Relaxed structures from a DFT study of these cases:
- Ag in place of one Nb atom in the top plane of the Nb(110) surface
- Ag in place of one Nb atom 2.2 Å below the Nb(110) surface
- Ag in place of one Nb atom 4.6 Å below the Nb(110) surface

They can include metastable forms, forms that only their symmetry keeps from distorting, and reference structures, such as a clean host or a free molecule. Many lattices were held, and may come from another functional. Learned potentials proposed many of the starting structures, and made any amorphous part.

A slab (48 Nb atoms), relaxed in rev-vdW-DF2 with the first 16 atoms held:
48
Lattice="8.0564 0 0 -2.6855 7.5957 0 0 0 25.1" pbc="T T F"
Nb 4.028 0 5.5
Nb 6.714 0.949 5.5
Nb 1.343 1.899 5.5
Nb 4.028 2.848 5.5
Nb -1.343 3.798 5.5
Nb 1.343 4.747 5.5
Nb 4.028 5.697 5.5
Nb -1.343 6.646 5.5
Nb 0 0 7.826
Nb 2.686 0.949 7.826
Nb 5.371 1.899 7.826
Nb 0 2.848 7.826
Nb 2.686 3.798 7.826
Nb 5.371 4.747 7.826
Nb 0 5.697 7.826
Nb 2.686 6.646 7.826
Nb 6.715 0.947 10.151
Nb 1.344 1.896 10.151
Nb 4.029 2.846 10.151
Nb -1.342 3.795 10.151
Nb 1.344 4.745 10.151
Nb 4.029 5.694 10.151
Nb -1.342 6.644 10.151
Nb 1.344 7.593 10.151
Nb 2.69 0.942 12.472
Nb 5.375 1.891 12.472
Nb 0.004 2.841 12.472
Nb 2.69 3.79 12.472
Nb 5.375 4.74 12.472
Nb 0.004 5.689 12.472
Nb 2.689 6.639 12.472
Nb -2.681 7.588 12.472
Nb 6.723 0.937 14.803
Nb 1.352 1.886 14.803
Nb 4.038 2.836 14.803
Nb -1.333 3.785 14.803
Nb 1.352 4.735 14.803
Nb 4.037 5.684 14.803
Nb -1.333 6.634 14.803
Nb 1.352 7.583 14.803
Nb 2.697 0.932 17.048
Nb 5.383 1.882 17.048
Nb 0.012 2.831 17.048
Nb 2.698 3.781 17.048
Nb 5.382 4.729 17.048
Nb 0.012 5.679 17.048
Nb 2.697 6.629 17.049
Nb -2.674 7.578 17.048

A slab (1 Ag and 47 Nb atoms), relaxed in rev-vdW-DF2 with the first 16 atoms held:
48
Lattice="8.0564 0 0 -2.6855 7.5957 0 0 0 25.1" pbc="T T F"
Nb 4.028 0 5.5
Nb 6.714 0.949 5.5
Nb 1.343 1.899 5.5
Nb 4.028 2.848 5.5
Nb -1.343 3.798 5.5
Nb 1.343 4.747 5.5
Nb 4.028 5.697 5.5
Nb -1.343 6.646 5.5
Nb 0 0 7.826
Nb 2.686 0.949 7.826
Nb 5.371 1.899 7.826
Nb 0 2.848 7.826
Nb 2.686 3.798 7.826
Nb 5.371 4.747 7.826
Nb 0 5.697 7.826
Nb 2.686 6.646 7.826
Nb 4.032 2.845 10.148
Nb 1.341 4.748 10.148
Nb 6.716 0.947 10.158
Nb 1.34 1.892 10.155
Nb -1.342 3.796 10.151
Nb 4.033 5.7 10.155
Nb -1.344 6.646 10.158
Nb 1.344 7.594 10.151
Nb 2.689 3.792 12.443
Nb 2.675 0.935 12.486
Nb 5.366 1.899 12.451
Nb -0.001 2.828 12.486
Nb 5.378 4.757 12.486
Nb 0.011 5.686 12.452
Nb 2.701 6.649 12.486
Nb -2.683 7.591 12.539
Nb 6.701 0.954 14.828
Nb 1.368 1.916 14.832
Nb 4.043 2.834 14.792
Nb -1.336 3.789 14.789
Nb 1.341 4.744 14.792
Nb 4.016 5.662 14.832
Nb -1.316 6.623 14.828
Nb 1.349 7.587 14.789
Nb 2.796 0.995 17.015
Nb 5.412 1.865 17.049
Nb 0.031 2.953 17.016
Nb 5.36 4.622 17.015
Nb -0.023 5.708 17.05
Nb 2.593 6.578 17.015
Nb 2.695 3.787 17.094
Ag -2.678 7.586 17.148

A slab (1 Ag and 47 Nb atoms), relaxed in rev-vdW-DF2 with the first 16 atoms held:
48
Lattice="8.0564 0 0 -2.6855 7.5957 0 0 0 25.1" pbc="T T F"
Nb 4.028 0 5.5
Nb 6.714 0.949 5.5
Nb 1.343 1.899 5.5
Nb 4.028 2.848 5.5
Nb -1.343 3.798 5.5
Nb 1.343 4.747 5.5
Nb 4.028 5.697 5.5
Nb -1.343 6.646 5.5
Nb 0 0 7.826
Nb 2.686 0.949 7.826
Nb 5.371 1.899 7.826
Nb 0 2.848 7.826
Nb 2.686 3.798 7.826
Nb 5.371 4.747 7.826
Nb 0 5.697 7.826
Nb 2.686 6.646 7.826
Nb 4.01 0.013 10.133
Nb 1.343 1.899 10.139
Nb -1.324 3.785 10.133
Nb 6.711 0.94 10.167
Nb 4.031 2.858 10.167
Nb 1.351 4.753 10.167
Nb 4.029 5.697 10.151
Nb -1.351 6.64 10.167
Nb 5.396 4.729 12.412
Nb 2.662 6.662 12.413
Nb 2.679 0.954 12.487
Nb 5.371 1.898 12.476
Nb 0.008 2.842 12.487
Nb 2.697 3.812 12.487
Nb 0.001 5.696 12.475
Nb 5.361 7.58 12.487
Nb 6.7 0.971 14.811
Nb 1.344 1.897 14.819
Nb 4.044 2.824 14.811
Nb 6.676 3.823 14.803
Nb 1.317 4.751 14.811
Ag 4.029 5.694 14.764
Nb -1.315 6.638 14.811
Nb 1.383 7.566 14.803
Nb 2.691 0.945 17.008
Nb -0.002 2.849 17.008
Nb 2.711 3.829 17.039
Nb 5.348 7.559 17.04
Nb 5.373 1.897 17.062
Nb 5.384 4.738 17.106
Nb 0.001 5.693 17.062
Nb 2.677 6.652 17.107

A slab (1 Ag and 47 Nb atoms), relaxed in rev-vdW-DF2 with the first 16 atoms held:
48
Lattice="8.0564 0 0 -2.6855 7.5957 0 0 0 25.1" pbc="T T F"
Nb 4.028 0 5.5
Nb 6.714 0.949 5.5
Nb 1.343 1.899 5.5
Nb 4.028 2.848 5.5
Nb -1.343 3.798 5.5
Nb 1.343 4.747 5.5
Nb 4.028 5.697 5.5
Nb -1.343 6.646 5.5
Nb 0 0 7.826
Nb 2.686 0.949 7.826
Nb 5.371 1.899 7.826
Nb 0 2.848 7.826
Nb 2.686 3.798 7.826
Nb 5.371 4.747 7.826
Nb 0 5.697 7.826
Nb 2.686 6.646 7.826
Nb 6.725 0.942 10.108
Nb 4.019 2.855 10.108
Nb 4.034 0.007 10.158
Nb 1.343 1.899 10.154
Nb 6.709 3.79 10.158
Nb 1.345 4.746 10.172
Nb 4.029 5.697 10.154
Nb -1.344 6.647 10.172
Nb 8.017 0.029 12.472
Nb 2.641 0.937 12.473
Ag 5.373 1.899 12.49
Nb 0.048 2.86 12.473
Nb 2.729 3.768 12.472
Nb 5.369 4.794 12.473
Nb 0.002 5.696 12.474
Nb 2.691 6.598 12.473
Nb 4.037 0.008 14.788
Nb 1.345 1.898 14.8
Nb 6.711 3.789 14.788
Nb 1.34 4.75 14.788
Nb 4.031 5.696 14.8
Nb -1.335 6.642 14.788
Nb 6.735 0.936 14.861
Nb 4.013 2.861 14.862
Nb 2.69 0.937 17.028
Nb 5.374 1.898 17.036
Nb 0.002 2.859 17.028
Nb 5.385 4.749 17.028
Nb 2.678 6.643 17.028
Nb 2.643 3.829 17.067
Nb 0.003 5.696 17.089
Nb -2.637 7.563 17.067
